Relaxed structures: In3Se4

In In3Se4, one In atom in 12 (6-fold site) was replaced by Er or Lu. All runs used one cell of 28 atoms, in which the atoms and the lattice relaxed.

In3Se4 (R-3m), relaxed in rVV10:
{"group": "R-3m", "cell": {"a": 4.1, "c": 38.16}, "sites": [["In", "3a", 0, 0, 0], ["In", "6c", 0, 0, 0.4285], ["Se", "6c", 0, 0, 0.13], ["Se", "6c", 0, 0, 0.2896]]}

Er substituting for In (6-fold site) in In3Se4 (R-3m), 1 in 12, spin-polarized, relaxed in rVV10:
{"group": "R-3m", "cell": {"a": 8.221, "c": 38.359}, "sites": [["Er", "3a", 0, 0, 0], ["In", "6c", 0, 0, 0.4319], ["In", "9e", 0, 0.5, 0], ["In", "18h", 0.0007, 0.5004, 0.5722], ["Se", "6c", 0, 0, 0.1296], ["Se", "6c", 0, 0, 0.2892], ["Se", "18h", 0.0012, 0.5006, 0.2892], ["Se", "18h", 0.0037, 0.5018, 0.8699]]}

Lu substituting for In (6-fold site) in In3Se4 (R-3m), 1 in 12, relaxed in rVV10:
{"group": "R-3m", "cell": {"a": 8.229, "c": 38.311}, "sites": [["In", "6c", 0, 0, 0.4341], ["In", "9e", 0, 0.5, 0], ["In", "18h", 0.0021, 0.501, 0.5728], ["Lu", "3a", 0, 0, 0], ["Se", "6c", 0, 0, 0.1297], ["Se", "6c", 0, 0, 0.2887], ["Se", "18h", 0.0064, 0.5032, 0.8699], ["Se", "18h", 0.007, 0.5035, 0.71]]}

Lu substituting for In (6-fold site) in In3Se4 (R-3m), 1 in 12, relaxed in r2SCAN+D3(BJ):
{"group": "R-3m", "cell": {"a": 8.036, "c": 38.325}, "sites": [["In", "6c", 0, 0, 0.4319], ["In", "9e", 0, 0.5, 0], ["In", "18h", 0.0021, 0.5011, 0.575], ["Lu", "3a", 0, 0, 0], ["Se", "6c", 0, 0, 0.1266], ["Se", "6c", 0, 0, 0.2896], ["Se", "18h", 0.0048, 0.5024, 0.7092], ["Se", "18h", 0.0062, 0.5031, 0.873]]}
